Relaxed point defects in InSe (P63/mmc)

Each is one defect in a periodic cell, named by the atoms that it adds and removes. Nearby atoms may have rearranged, and its site needn't be the most stable one. Unless it was free, the lattice is the bulk crystal's, which may come from another functional.

One Se vacancy (In28Se27, charge +1, atomic moments summing to 0.6 μB), relaxed in r2SCAN+rVV10:
55
Lattice="8.0428 6.9653 0 -2.0107 10.4479 0 0 0 16.7571" pbc="T T T"
Se -0.073 9.409 1.545
Se 6.039 12.687 1.546
Se 1.902 5.712 1.564
Se 6.131 5.923 1.568
Se 4.085 9.253 1.556
Se 1.906 12.869 1.576
In 2.036 10.49 2.745
In 0.015 0.296 2.843
In 3.972 6.896 2.763
In -0.061 7.034 2.769
In 6.198 10.323 2.813
In 4.039 13.972 2.758
In 1.77 3.371 2.855
In 3.989 6.955 5.549
In 2.004 10.47 5.533
In 4.017 13.956 5.545
In -0.024 7.012 5.556
In -0.007 0.065 5.681
In 1.947 3.484 5.691
In 6.057 10.44 5.667
Se 1.975 5.842 6.849
Se 6.01 5.817 6.834
Se 0.016 9.319 6.849
Se 4.001 9.281 6.813
Se 2.017 12.787 6.823
Se 6.021 12.8 6.83
Se -0.021 2.339 7.004
Se 0.012 4.635 9.901
Se 4.038 4.634 9.883
Se 2.028 8.113 9.892
Se 6.041 8.103 9.892
Se 0.021 11.59 9.899
Se 4.028 11.594 9.875
Se 6.051 15.071 9.88
In 6.038 10.432 11.148
In 4.041 13.913 11.149
In 2.033 3.471 11.154
In 4.036 6.947 11.166
In 0.02 6.959 11.166
In -1.993 10.425 11.153
In 2.037 10.432 11.167
In 2.039 3.472 13.942
In -1.99 10.422 13.943
In 6.035 10.433 13.935
In 4.042 13.91 13.94
In 0.023 6.943 13.964
In 4.047 6.955 13.963
In 2.029 10.432 13.964
Se 0.008 4.602 15.21
Se 4.046 4.631 15.218
Se 2.025 8.109 15.235
Se 6.067 8.123 15.217
Se 0.001 11.604 15.214
Se 4.032 11.596 15.226
Se 6.046 15.068 15.218

One Se vacancy (In28Se27, charge -1, atomic moments summing to 0.6 μB), relaxed in r2SCAN+rVV10:
55
Lattice="8.0428 6.9653 0 -2.0107 10.4479 0 0 0 16.7571" pbc="T T T"
Se 0.07 9.31 1.511
Se 5.996 12.809 1.523
Se 1.938 5.626 1.6
Se 6.19 5.991 1.58
Se 4.15 9.252 1.565
Se 1.932 12.889 1.618
In 1.506 3.127 2.731
In 6.384 10.387 2.69
In 2.117 10.499 2.723
In 0.223 0.357 2.754
In 3.995 6.897 2.77
In -0.014 6.983 2.76
In 4.039 14.055 2.776
In 1.878 3.447 5.514
In -0.043 6.989 5.549
In 6.007 10.43 5.533
In 2.001 10.451 5.516
In 3.974 6.943 5.564
In 8.011 6.997 5.565
In 4.004 13.962 5.559
Se 1.955 5.782 6.811
Se 0.002 9.307 6.828
Se 3.977 9.272 6.829
Se 1.966 12.788 6.767
Se 6.004 12.783 6.832
Se -0.067 2.314 6.941
Se 5.997 5.817 6.858
Se 0.009 4.644 9.918
Se 4.028 4.636 9.916
Se 2.018 8.117 9.93
Se 6.028 8.112 9.92
Se 0.018 11.603 9.914
Se 4.021 11.606 9.906
Se 6.046 15.08 9.918
In 2.021 3.477 11.185
In 0.014 6.957 11.201
In 4.032 6.953 11.2
In -1.995 10.443 11.173
In 2.026 10.442 11.194
In 6.037 10.444 11.171
In 4.033 13.924 11.188
In 2.027 3.484 13.98
In 0.014 6.96 13.996
In 4.04 6.957 13.991
In -1.992 10.445 13.963
In 2.02 10.443 13.991
In 6.031 10.45 13.962
In 4.032 13.924 13.983
Se 6.06 8.134 15.24
Se 6.039 15.094 15.246
Se -0.001 4.622 15.252
Se 4.035 4.64 15.263
Se 2.026 8.119 15.263
Se -0.002 11.612 15.257
Se 4.025 11.603 15.258

One interstitial In atom (In29Se28, charge -2, atomic moments summing to 0.5 μB), relaxed in r2SCAN+rVV10:
57
Lattice="8.0428 6.9653 0 -2.0107 10.4479 0 0 0 16.7571" pbc="T T T"
Se -0.187 2.464 1.202
Se 5.746 5.768 1.516
Se 1.849 5.894 1.525
Se -0.066 9.312 1.491
Se 3.901 9.314 1.542
Se 1.921 12.84 1.482
Se 5.895 12.837 1.589
In 7.813 7.127 2.475
In 5.945 10.454 2.743
In 1.846 3.491 2.787
In 1.866 10.573 2.815
In -0.171 7.047 2.894
In 3.81 7 2.865
In 3.873 13.936 2.93
In 1.303 1.168 4.725
In 5.882 15.831 4.782
In 6.199 10.466 5.529
In 2.397 3.982 5.635
In 2.192 10.446 5.598
In 0.219 6.865 5.681
In 4.079 7.028 5.661
In 3.788 13.771 5.738
Se -0.055 9.366 6.635
Se 0.257 2.567 6.749
Se 6.072 5.776 6.8
Se 6.062 12.783 6.81
Se 4.233 9.358 6.919
Se 1.931 12.619 7.138
Se 2.182 6.1 7.279
Se 0.05 4.65 9.894
Se 4.082 4.63 9.891
Se 6.091 8.119 9.871
Se 2.057 8.186 9.908
Se 0.042 11.59 9.903
Se 4.075 11.611 9.927
Se 6.082 15.097 9.867
In 0.051 6.986 11.149
In 4.072 6.965 11.137
In 2.059 3.472 11.153
In -1.966 10.441 11.168
In 6.096 10.434 11.163
In 2.058 10.476 11.218
In 4.094 13.941 11.173
In 2.072 3.473 13.944
In 0.069 6.984 13.94
In 4.086 6.951 13.925
In -1.944 10.442 13.96
In 6.109 10.432 13.95
In 2.086 10.458 13.997
In 4.099 13.932 13.964
Se 4.071 4.633 15.211
Se 0.062 4.663 15.201
Se 2.081 8.112 15.219
Se 6.077 8.108 15.218
Se 0.053 11.609 15.243
Se 4.11 11.609 15.239
Se 6.097 15.091 15.242

One interstitial Se atom (In28Se29, charge +3, atomic moments summing to 0.7 μB), relaxed in r2SCAN+rVV10:
57
Lattice="8.0428 6.9653 0 -2.0107 10.4479 0 0 0 16.7571" pbc="T T T"
Se 1.808 5.728 1.535
Se 3.788 9.195 1.528
Se 1.862 12.725 1.463
Se 5.843 12.67 1.505
Se -0.178 2.099 1.682
Se -0.316 9.275 1.737
Se 5.839 5.763 1.769
In 1.913 3.409 2.815
In -0.225 6.772 2.849
In 5.754 10.365 2.813
In 1.86 10.477 2.815
In 3.727 6.925 2.895
In 3.848 13.792 2.853
In 7.75 6.867 3.25
In 1.879 3.421 5.618
In -0.14 6.943 5.643
In 1.857 10.426 5.617
In 5.917 10.391 5.62
In 3.891 13.884 5.641
In 3.881 6.93 5.68
In 7.904 6.923 5.978
Se 1.863 5.747 6.864
Se 3.885 9.281 6.865
Se 1.883 12.731 6.878
Se 5.911 12.717 6.862
Se -0.121 2.368 6.973
Se 5.831 5.713 6.989
Se -0.048 9.213 6.974
Se 6.077 8.205 9.768
Se 0.203 11.703 9.761
Se 6.155 15.052 9.785
Se 0.121 4.696 9.89
Se 4.153 4.682 9.872
Se 2.15 8.136 9.882
Se 4.171 11.668 9.891
In -1.875 10.501 10.772
In 2.144 3.531 11.107
In 0.12 7.024 11.126
In 4.177 6.99 11.132
In 2.151 10.484 11.072
In 6.173 10.468 11.115
In 4.156 13.993 11.132
In -1.737 10.586 13.5
In 2.189 3.629 13.897
In 0.308 7.037 13.931
In 4.197 6.951 13.931
In 2.301 10.487 13.856
In 6.257 10.617 13.909
In 4.11 13.992 13.939
Se 6.348 8.133 15.047
Se 0.193 11.656 14.98
Se 6.227 15.319 15.04
Se 0.188 4.741 15.245
Se 2.255 8.218 15.223
Se 4.225 11.679 15.219
Se 4.175 4.697 15.284
Se -1.977 10.393 16.755
